Relaxed structures from a DFT study of a Si vacancy near the interface of Si3N4 on Si(001)

They can include metastable forms and reference structures, such as a clean host or a free molecule. Learned potentials proposed many of the starting structures, and made any amorphous part.

A periodic cell (H18N72Si162, charge +1, net moment 1 μB), relaxed in r2SCAN:
252
Lattice="11.5491 0 0 0 11.5491 0 0.5542 0.4135 28.1478" pbc="T T T"
H 11.457 6.113 0.036
N 6.88 3.591 0.051
N 11.412 5.08 0.104
Si 6.598 8.985 0.083
N 6.549 10.676 0.097
Si 9.757 1.049 0.413
H 7.014 6.552 0.423
N 4.055 4.019 0.467
N 4.166 0.234 0.569
Si 9.692 8.015 0.755
Si 9.945 4.63 0.986
Si 2.51 3.586 1.199
Si 5.648 3.853 1.229
Si 2.569 0.024 1.288
Si 2.817 7.787 1.303
Si 5.657 11.436 1.419
Si 5.211 7.89 1.579
Si 9.945 2.483 2.294
Si 2.114 5.745 2.34
Si 9.721 6.37 2.502
Si 5.98 1.95 2.571
Si 5.867 5.84 2.557
Si 2.138 9.665 2.577
Si 2.296 1.875 2.713
Si 5.802 9.709 2.959
Si 0.201 6.075 3.737
Si 11.551 9.819 3.666
Si 0.222 2.135 3.796
Si 8.003 2.161 3.75
Si 7.999 9.798 3.816
Si 3.938 5.807 3.906
Si 7.824 6.051 3.854
Si 4.158 1.954 4.079
Si 3.86 9.75 4.181
Si 0.148 0.149 5.127
Si 0.18 4.104 5.115
Si 0.183 7.967 5.145
Si 7.947 0.193 5.154
Si 7.925 4.068 5.156
Si 7.862 7.941 5.244
Si 4.052 3.951 5.311
Si 3.959 7.737 5.321
Si 4.016 0.115 5.481
Si 9.835 4.058 6.534
Si 2.002 0.186 6.648
Si 6.047 0.16 6.636
Si 9.826 0.173 6.578
Si 2.065 4.028 6.568
Si 6.015 4.03 6.583
Si 2.03 7.848 6.618
Si 5.941 7.85 6.603
Si 9.82 7.862 6.552
Si 9.822 2.135 7.909
Si 9.82 5.956 7.94
Si 9.814 9.77 7.947
Si 2.039 2.131 7.965
Si 5.992 2.117 7.958
Si 2.063 5.931 7.96
Si 5.977 5.939 7.964
Si 2.071 9.771 7.968
Si 5.981 9.761 7.973
Si 4.015 2.132 9.273
Si 7.917 2.139 9.307
Si 11.695 2.14 9.341
Si 4.016 5.95 9.286
Si 7.896 5.947 9.316
Si 11.72 5.93 9.338
Si 7.894 9.739 9.338
Si 11.722 9.745 9.349
Si 4.024 9.776 9.3
Si 4.021 0.18 10.595
Si 7.898 0.179 10.603
Si 11.723 0.171 10.626
Si 4.009 4.052 10.666
Si 7.887 4.056 10.708
Si 11.725 4.052 10.734
Si 4.021 7.843 10.693
Si 7.88 7.818 10.74
Si 11.735 7.816 10.744
Si 5.956 0.218 11.922
Si 2.109 0.198 11.958
Si 5.92 4.072 12.036
Si 9.806 11.666 11.967
Si 2.122 4.067 12.088
Si 9.806 4.061 12.085
Si 2.127 7.826 12.119
Si 5.923 7.823 12.097
Si 9.805 7.777 12.107
Si 5.891 2.119 13.315
Si 9.816 2.052 13.267
Si 2.081 9.848 13.329
Si 5.98 9.864 13.276
Si 2.153 2.095 13.353
Si 9.803 9.751 13.353
Si 2.151 5.919 13.594
Si 5.887 5.901 13.553
Si 9.811 5.907 13.588
Si 7.864 2.013 14.53
Si 11.737 2.015 14.597
Si 4.051 10.013 14.575
Si 7.868 9.729 14.672
Si 11.716 9.769 14.712
Si 4.033 2.179 14.792
Si 7.818 5.834 14.913
Si 11.773 5.911 14.982
Si 4.033 5.913 15.112
Si 7.858 11.708 15.92
Si 4.124 8.208 15.972
Si 11.653 11.714 16.021
Si 4.02 0.269 16.133
Si 7.886 3.735 16.079
Si 11.731 3.781 16.105
Si 7.773 7.855 16.139
Si 11.848 7.965 16.24
Si 4.006 3.789 16.574
H 9.622 9.774 17.135
Si 9.693 0.668 17.279
Si 9.814 3.141 17.291
Si 9.746 8.282 17.295
Si 2.362 8.661 17.398
Si 6.04 11.684 17.386
Si 1.997 11.77 17.409
Si 5.912 8.516 17.462
Si 6.19 3.203 17.637
Si 1.817 3.284 17.744
N 6.083 10.117 18.182
N 2.116 10.228 18.27
N 6.304 1.535 18.455
N 1.629 1.617 18.503
N 2.774 7.408 18.549
N 5.662 7.357 18.738
H 6.394 6.654 18.804
N 9.83 3.966 18.899
N 6.673 4.317 18.948
H 11.585 7.142 18.908
H 6.83 10.079 18.888
N 1.346 4.487 18.968
Si 4.188 6.812 19.4
Si 9.929 11.143 19.392
N 4.029 5.079 19.452
Si 1.359 7.3 19.539
N 11.131 9.876 19.45
Si 9.822 8.695 19.598
Si 8.246 4.046 19.68
Si 11.349 4.214 19.795
Si 1.244 10.124 19.793
Si 0.783 1.341 20.065
N 8.739 10.06 20.096
N 10.666 0.851 20.241
Si 6.431 1.671 20.208
Si 5.391 4.285 20.179
Si 2.483 4.864 20.276
H 10.046 1.641 20.383
N 1.632 8.705 20.549
N 7.836 2.604 20.635
N 5.11 2.688 20.682
N 0.527 2.891 20.706
N 1.759 6.308 20.825
N 1.586 11.506 20.83
H 3.972 10.206 20.888
N 9.3 7.748 20.979
H 6.117 8.647 21.028
N 8.413 5.031 21.094
N 4.172 7.154 21.182
N 10.973 5.029 21.314
N 5.995 0.55 21.502
Si 2.593 7.704 21.52
H 6.526 5.774 21.602
Si 8.342 9.21 21.568
N 5.797 5.074 21.668
Si 9.613 6.138 21.682
N 6.616 9.205 21.722
N 3.092 4.343 21.836
N 3.982 10.379 21.895
Si 8.311 3.577 22.007
Si 4.89 1.791 22.134
Si 11.265 3.44 22.089
Si 4.297 5.682 22.201
Si 2.653 11.459 22.235
Si 5.698 10.56 22.274
N 3.183 1.552 22.384
N 9.79 2.758 22.43
H 11.587 8.719 22.394
Si 2.509 3.074 22.86
H 11.057 11.565 22.873
N 11.3 7.976 23.021
N 2.42 8.076 23.102
N 8.953 9.558 23.199
N 0.827 2.924 23.281
N 9.289 6.427 23.407
N 8.001 3.824 23.73
N 5.459 2.07 23.787
Si 9.808 8.104 23.802
N 8.223 0.952 23.866
Si 9.093 2.428 23.944
N 4.221 5.934 23.902
Si 1.097 7.43 23.896
N 2.111 10.829 23.852
N 10.891 11.486 23.878
N 6.044 10.828 23.984
N 1.357 5.781 24.051
H 4.485 7.946 24.176
Si 9.198 11.066 24.171
Si 2.687 9.21 24.326
Si 6.573 0.886 24.404
N 3.061 3.508 24.417
H 0.583 5.249 24.424
Si 8.394 5.358 24.466
Si 2.821 5.211 24.73
N 4.325 8.811 24.682
Si 0.778 11.367 24.817
Si 11.963 2.691 24.909
N 7.056 6.337 24.89
Si 4.52 2.847 25.047
Si 5.498 5.688 25.013
N 10.254 2.53 25.14
N 1.398 8.422 25.295
Si 5.558 9.786 25.282
N 10.069 8.418 25.506
N 1.141 1.386 25.82
N 5.256 4.19 25.793
N 11.989 4.081 25.908
N 8.813 10.856 25.859
N 9.135 4.952 26.017
N 6.542 1.002 26.142
Si 10.338 3.815 26.244
N 3.985 1.783 26.292
N 6.988 8.883 26.284
Si 11.672 8.87 26.342
N 11.891 10.592 26.287
Si 6.773 7.128 26.428
Si 8.829 9.235 26.354
N 2.822 5.403 26.462
N 4.701 10.592 26.492
N 5.191 6.584 26.552
Si 5.038 0.624 26.998
Si 2.468 1.902 27.012
H 4.06 10.015 27.022
Si 7.943 11.941 26.97
Si 4.449 5.13 27.068
Si 1.433 4.668 27.163
Si 12.086 11.89 27.365
H 10.381 3.322 27.647
N 7.837 6.642 27.647
Si 8.599 5.134 27.679
N 8.875 1.451 27.824
N 11.563 8.366 27.935
N 2.098 0.555 28.028
N 2.109 3.312 27.964
H 3.037 8.351 28.006
H 7.754 3.029 28.138
N 8.881 9.096 28.089

A periodic cell (H18N72Si162, charge +1, net moment 1 μB), relaxed in r2SCAN:
252
Lattice="11.5491 0 0 0 11.5491 0 0.5542 0.4135 28.1478" pbc="T T T"
N 6.853 3.58 0.003
N 10.941 8.95 0.019
Si 6.505 8.993 0.045
N 11.393 5.092 0.063
N 6.538 10.689 0.104
H 0.199 5.997 0.35
N 4.031 3.932 0.464
N 4.134 0.231 0.576
Si 9.762 0.733 0.582
Si 9.919 4.659 0.948
Si 9.584 8.567 1.125
Si 2.476 3.464 1.151
Si 5.638 3.815 1.202
Si 2.819 7.698 1.305
Si 2.539 11.524 1.264
Si 5.626 11.427 1.415
Si 5.195 7.829 1.526
Si 9.955 2.447 2.241
Si 2.138 5.652 2.35
Si 9.78 6.429 2.432
Si 5.899 5.81 2.49
Si 5.994 1.927 2.555
Si 2.241 9.604 2.566
Si 2.28 1.809 2.713
Si 5.798 9.654 2.899
Si 8.065 9.711 3.581
Si 8.037 2.131 3.705
Si 0.213 6.032 3.719
Si 0.212 2.126 3.777
Si 7.881 6 3.773
Si 0.27 9.78 3.829
Si 3.99 5.754 3.879
Si 4.165 1.92 4.051
Si 3.922 9.701 4.207
Si 8.024 0.118 5.025
Si 7.954 4.036 5.114
Si 0.198 4.077 5.113
Si 7.925 7.906 5.137
Si 0.19 0.18 5.158
Si 0.239 7.869 5.188
Si 4.073 3.911 5.295
Si 3.996 7.675 5.31
Si 4.056 0.09 5.465
Si 9.837 0.128 6.55
Si 6.05 3.999 6.548
Si 9.848 4.029 6.516
Si 6.004 7.832 6.542
Si 9.837 7.835 6.528
Si 6.117 0.104 6.565
Si 2.09 4.002 6.556
Si 2.093 7.806 6.641
Si 2.057 0.165 6.658
Si 6.043 2.073 7.906
Si 9.833 2.102 7.883
Si 6.022 5.919 7.921
Si 9.835 5.928 7.922
Si 6.017 9.73 7.934
Si 9.835 9.738 7.93
Si 2.072 2.114 7.964
Si 2.096 5.89 7.969
Si 2.099 9.745 7.967
Si 4.063 2.102 9.244
Si 7.938 2.113 9.293
Si 11.711 2.113 9.322
Si 0.188 5.912 9.324
Si 4.063 5.933 9.266
Si 7.917 5.926 9.304
Si 0.192 9.723 9.338
Si 7.914 9.716 9.322
Si 4.062 9.756 9.28
Si 4.046 0.159 10.58
Si 7.913 0.157 10.593
Si 4.048 4.03 10.642
Si 11.736 11.699 10.617
Si 7.904 4.035 10.694
Si 11.736 4.03 10.717
Si 4.045 7.826 10.678
Si 7.894 7.8 10.729
Si 11.748 7.797 10.735
Si 2.127 0.183 11.943
Si 5.972 0.202 11.917
Si 5.941 4.059 12.032
Si 9.818 11.652 11.961
Si 9.819 4.048 12.075
Si 2.144 4.053 12.06
Si 2.144 7.815 12.104
Si 5.939 7.813 12.091
Si 9.816 7.768 12.1
Si 9.823 2.042 13.261
Si 2.164 2.087 13.338
Si 5.899 2.106 13.309
Si 2.091 9.837 13.322
Si 5.989 9.852 13.277
Si 9.809 9.741 13.353
Si 5.896 5.895 13.548
Si 2.16 5.909 13.578
Si 9.817 5.899 13.581
Si 7.869 2.007 14.525
Si 11.745 2.015 14.588
Si 4.057 10.007 14.575
Si 7.873 9.724 14.679
Si 11.722 9.768 14.711
Si 4.036 2.178 14.785
Si 7.824 5.834 14.912
Si 11.78 5.912 14.973
Si 4.037 5.915 15.105
Si 7.857 11.71 15.922
Si 4.121 8.21 15.983
Si 11.653 11.718 16.018
Si 4.016 0.27 16.129
Si 7.873 3.733 16.071
Si 11.726 3.784 16.094
Si 7.772 7.852 16.151
Si 11.847 7.967 16.244
Si 3.998 3.798 16.565
H 9.621 9.778 17.129
Si 9.691 0.674 17.28
Si 9.801 3.151 17.281
Si 9.744 8.289 17.31
Si 2.356 8.679 17.409
Si 6.034 11.697 17.387
Si 1.993 11.786 17.412
Si 5.908 8.524 17.476
Si 6.173 3.218 17.638
Si 1.809 3.31 17.74
N 6.08 10.13 18.182
N 2.107 10.247 18.277
N 6.283 1.55 18.454
N 1.625 1.641 18.493
N 2.764 7.448 18.577
H 6.371 6.668 18.826
N 5.655 7.389 18.772
N 9.805 3.998 18.875
N 6.647 4.34 18.941
N 1.337 4.53 18.95
H 11.58 7.195 18.925
H 6.815 10.095 18.9
Si 4.173 6.851 19.433
Si 9.923 11.16 19.403
N 4.014 5.117 19.452
N 11.126 9.893 19.453
Si 1.349 7.345 19.569
Si 9.818 8.717 19.618
Si 8.224 4.074 19.668
Si 11.329 4.254 19.763
Si 1.238 10.152 19.809
Si 0.774 1.372 20.059
N 8.741 10.083 20.126
N 10.659 0.875 20.235
Si 6.409 1.692 20.212
Si 5.367 4.31 20.184
Si 2.466 4.903 20.274
H 10.037 1.661 20.388
N 7.814 2.629 20.619
N 1.623 8.742 20.586
N 5.092 2.712 20.689
N 0.496 2.93 20.668
N 1.736 6.338 20.843
N 1.577 11.539 20.828
H 3.964 10.229 20.9
N 9.297 7.773 20.999
H 6.131 8.682 21.027
N 8.386 5.06 21.085
N 4.143 7.184 21.216
N 10.944 5.074 21.277
N 5.976 0.571 21.506
H 6.509 5.801 21.606
Si 2.562 7.73 21.57
Si 8.343 9.226 21.602
N 5.778 5.103 21.671
Si 9.588 6.16 21.682
N 6.615 9.228 21.74
N 3.084 4.377 21.825
N 3.971 10.399 21.907
Si 11.235 3.492 22.049
Si 8.283 3.602 21.993
Si 4.863 1.807 22.143
Si 4.282 5.705 22.219
Si 2.635 11.479 22.248
Si 5.687 10.58 22.285
N 3.152 1.581 22.372
N 9.768 2.789 22.393
H 11.583 8.79 22.528
Si 2.488 3.113 22.841
H 11.026 11.568 22.838
N 11.293 8.005 23.099
N 0.802 3.043 23.229
N 2.388 8.094 23.16
N 8.945 9.553 23.25
N 9.276 6.437 23.422
N 7.973 3.828 23.711
N 5.415 2.051 23.808
N 2.082 10.851 23.845
N 10.877 11.529 23.847
N 8.206 0.959 23.87
Si 9.084 2.435 23.911
N 4.208 5.951 23.925
Si 9.795 8.102 23.855
Si 1.082 7.447 23.979
N 6.034 10.834 24
N 1.344 5.804 24.104
H 4.423 7.94 24.243
Si 9.208 11.092 24.182
Si 6.558 0.899 24.421
N 3.054 3.534 24.388
Si 2.652 9.26 24.359
H 0.578 5.272 24.5
Si 8.368 5.353 24.467
Si 2.813 5.211 24.747
N 4.286 8.825 24.723
Si 0.781 11.539 24.81
Si 11.967 2.75 24.85
N 7.025 6.328 24.889
Si 5.483 5.649 25.024
N 10.252 2.536 25.091
Si 4.445 2.805 25.07
Si 5.54 9.79 25.286
N 1.372 8.448 25.39
N 1.254 1.491 25.571
N 10.069 8.412 25.605
N 5.229 4.143 25.793
N 11.941 4.1 25.907
N 8.797 10.858 25.869
N 9.104 4.934 26.001
N 6.536 1.031 26.167
Si 10.297 3.782 26.227
N 11.869 10.721 26.202
N 3.894 1.743 26.325
N 6.972 8.87 26.298
Si 11.619 9.048 26.328
Si 6.753 7.103 26.446
Si 8.799 9.253 26.395
N 2.812 5.348 26.491
N 4.732 10.591 26.529
N 5.187 6.525 26.583
Si 7.948 0.404 26.983
Si 5.009 0.647 27.003
Si 2.28 1.737 26.961
H 4.035 10.036 27.01
Si 4.437 5.067 27.074
Si 1.412 4.602 27.158
H 10.255 3.368 27.633
Si 8.575 5.133 27.664
N 7.795 6.633 27.683
N 8.973 1.388 27.848
Si 11.976 11.09 27.869
H 7.716 3.023 28.045
N 2.028 3.202 27.953
H 2.964 8.301 28.03
N 1.985 11.916 28.048
H 8.358 7.357 28.113
N 8.802 9.07 28.13

A periodic cell (H18N72Si162, charge +2), relaxed in r2SCAN:
252
Lattice="11.5491 0 0 0 11.5491 0 0.5542 0.4135 28.1478" pbc="T T T"
N 6.855 3.574 0.015
N 8.35 8.667 0.013
N 11.403 5.069 0.069
Si 6.583 8.976 0.071
N 6.579 10.671 0.135
H 0.19 5.985 0.34
N 4.032 3.928 0.467
N 4.145 0.213 0.576
Si 9.802 0.698 0.565
Si 9.925 4.62 0.94
Si 9.781 8.474 1.039
Si 2.475 3.453 1.141
Si 5.634 3.808 1.205
Si 2.542 11.512 1.249
Si 2.822 7.694 1.288
Si 5.636 11.428 1.412
Si 5.211 7.818 1.526
Si 9.955 2.413 2.238
Si 2.13 5.646 2.335
Si 9.781 6.392 2.431
Si 5.882 5.802 2.503
Si 2.14 9.588 2.534
Si 5.976 1.923 2.566
Si 2.263 1.796 2.701
Si 5.679 9.658 2.911
Si 11.571 9.761 3.643
Si 8.015 2.149 3.706
Si 0.206 6.016 3.716
Si 0.195 2.113 3.777
Si 7.861 6.011 3.77
Si 3.966 5.745 3.88
Si 4.138 1.918 4.05
Si 7.675 9.777 4.059
Si 3.779 9.7 4.221
Si 0.102 0.13 5.093
Si 7.936 4.048 5.125
Si 0.177 4.066 5.113
Si 0.172 7.906 5.126
Si 7.937 0.246 5.186
Si 4.044 3.905 5.3
Si 3.952 7.668 5.305
Si 7.87 7.82 5.269
Si 3.989 0.091 5.469
Si 9.832 4.032 6.522
Si 1.968 0.149 6.63
Si 9.819 0.143 6.592
Si 2.059 4.003 6.558
Si 6.018 4.002 6.553
Si 2.023 7.83 6.612
Si 5.912 7.815 6.61
Si 9.83 7.831 6.565
Si 6.002 0.126 6.653
Si 2.019 2.104 7.949
Si 9.814 2.118 7.908
Si 9.816 5.92 7.943
Si 5.984 2.103 7.953
Si 2.053 5.906 7.952
Si 5.974 5.893 7.96
Si 2.061 9.749 7.962
Si 5.976 9.727 7.977
Si 9.805 9.743 7.953
Si 3.998 2.107 9.259
Si 7.908 2.116 9.305
Si 11.685 2.121 9.34
Si 4.005 5.94 9.277
Si 7.89 5.928 9.315
Si 11.715 5.914 9.339
Si 7.887 9.716 9.343
Si 4.012 9.756 9.299
Si 11.715 9.726 9.352
Si 4.014 0.163 10.591
Si 7.89 0.161 10.604
Si 11.716 0.155 10.626
Si 3.998 4.034 10.655
Si 7.878 4.036 10.705
Si 11.72 4.035 10.732
Si 4.012 7.826 10.693
Si 7.871 7.798 10.742
Si 11.728 7.8 10.746
Si 5.947 0.205 11.92
Si 2.103 0.187 11.957
Si 5.909 4.063 12.029
Si 9.798 11.653 11.967
Si 2.114 4.059 12.085
Si 9.797 4.052 12.082
Si 2.119 7.817 12.12
Si 5.914 7.814 12.097
Si 9.797 7.769 12.108
Si 9.809 2.044 13.264
Si 5.88 2.11 13.31
Si 2.074 9.841 13.332
Si 5.973 9.854 13.278
Si 2.149 2.087 13.35
Si 9.796 9.743 13.356
Si 5.877 5.895 13.55
Si 2.143 5.915 13.594
Si 9.803 5.901 13.586
Si 7.853 2.012 14.524
Si 11.731 2.015 14.593
Si 4.045 10.011 14.576
Si 7.861 9.728 14.678
Si 11.708 9.768 14.717
Si 4.026 2.183 14.791
Si 7.808 5.835 14.912
Si 11.764 5.914 14.982
Si 4.026 5.915 15.113
Si 7.852 11.712 15.921
Si 4.12 8.211 15.978
Si 11.644 11.718 16.022
Si 4.015 0.272 16.129
Si 7.872 3.735 16.071
Si 11.723 3.785 16.096
Si 7.77 7.855 16.145
Si 11.84 7.969 16.249
Si 3.999 3.8 16.571
H 9.609 9.779 17.13
Si 9.684 0.676 17.284
Si 9.802 3.152 17.281
Si 9.739 8.29 17.311
Si 2.359 8.678 17.404
Si 6.033 11.697 17.39
Si 1.993 11.785 17.406
Si 5.909 8.525 17.469
Si 6.179 3.216 17.641
Si 1.814 3.309 17.736
N 6.08 10.128 18.181
N 2.11 10.245 18.267
N 6.289 1.548 18.455
N 1.628 1.64 18.485
N 2.771 7.44 18.564
N 5.663 7.377 18.75
H 6.381 6.658 18.8
N 9.813 3.999 18.872
N 6.659 4.337 18.941
N 1.347 4.529 18.944
H 11.584 7.185 18.919
H 6.811 10.091 18.902
N 4.026 5.106 19.443
Si 4.185 6.84 19.415
N 11.132 9.893 19.447
Si 9.928 11.158 19.405
Si 1.356 7.337 19.557
Si 9.825 8.717 19.619
Si 8.235 4.074 19.668
Si 11.339 4.253 19.758
Si 1.245 10.15 19.8
Si 0.784 1.37 20.053
N 8.75 10.082 20.132
N 10.669 0.875 20.232
Si 6.426 1.69 20.213
Si 5.38 4.306 20.184
Si 2.479 4.898 20.269
H 10.048 1.661 20.386
N 7.832 2.627 20.618
N 1.632 8.738 20.571
N 5.111 2.708 20.693
N 0.509 2.929 20.662
N 1.753 6.335 20.833
N 1.591 11.538 20.818
H 3.994 10.226 20.891
N 9.312 7.771 21.003
N 8.4 5.058 21.086
H 6.138 8.662 21.053
N 4.167 7.18 21.197
N 10.959 5.073 21.273
N 6.001 0.57 21.512
Si 2.587 7.729 21.542
H 6.526 5.799 21.595
Si 8.357 9.222 21.606
N 5.795 5.102 21.667
Si 9.604 6.157 21.68
N 6.63 9.221 21.75
N 3.102 4.379 21.823
N 3.993 10.399 21.898
Si 11.251 3.491 22.043
Si 8.299 3.601 21.993
Si 4.886 1.805 22.146
Si 4.301 5.708 22.214
Si 2.657 11.48 22.231
Si 5.707 10.578 22.285
N 3.175 1.581 22.371
N 9.784 2.789 22.395
H 11.601 8.776 22.494
Si 2.509 3.113 22.837
H 11.031 11.587 22.816
N 11.32 8.005 23.089
N 2.427 8.092 23.132
N 0.822 3.045 23.221
N 8.966 9.549 23.254
N 9.299 6.432 23.423
N 7.99 3.828 23.714
N 5.44 2.049 23.814
Si 9.822 8.097 23.845
N 2.108 10.848 23.826
N 10.896 11.537 23.826
N 8.227 0.957 23.879
Si 9.103 2.435 23.912
N 4.235 5.953 23.924
Si 1.12 7.444 23.946
N 6.059 10.834 24.003
N 1.375 5.802 24.086
H 4.467 7.942 24.218
Si 9.232 11.09 24.179
Si 2.691 9.257 24.328
Si 6.582 0.897 24.427
N 3.077 3.534 24.386
H 0.6 5.272 24.466
Si 8.39 5.351 24.468
Si 2.838 5.212 24.741
N 4.325 8.82 24.709
Si 11.984 2.751 24.84
Si 0.804 11.541 24.779
N 7.053 6.331 24.904
Si 5.508 5.656 25.029
N 10.271 2.534 25.092
Si 4.468 2.809 25.067
Si 5.567 9.79 25.284
N 1.429 8.435 25.356
N 1.274 1.489 25.555
N 10.11 8.401 25.597
N 5.248 4.148 25.798
N 11.96 4.104 25.893
N 8.832 10.855 25.875
N 9.117 4.925 26.011
N 6.558 1.012 26.18
Si 10.32 3.78 26.226
N 11.89 10.71 26.162
N 3.918 1.741 26.32
N 7.03 8.864 26.339
Si 11.679 9.03 26.271
Si 8.858 9.252 26.403
N 2.828 5.351 26.489
Si 6.787 7.099 26.462
N 4.756 10.576 26.534
N 5.216 6.527 26.598
Si 2.299 1.735 26.939
Si 5.021 0.637 26.997
H 4.058 10.017 27.006
Si 7.973 11.94 26.991
Si 1.428 4.599 27.146
Si 4.452 5.07 27.074
H 10.299 3.36 27.634
Si 8.583 5.118 27.669
N 7.821 6.629 27.711
Si 12.028 11.058 27.826
N 9 1.374 27.858
N 2.04 3.194 27.939
H 7.709 3.016 28.048
H 2.994 8.276 28.003
N 2.012 11.907 28.018
H 8.415 7.338 28.123
N 11.634 9.284 28.086
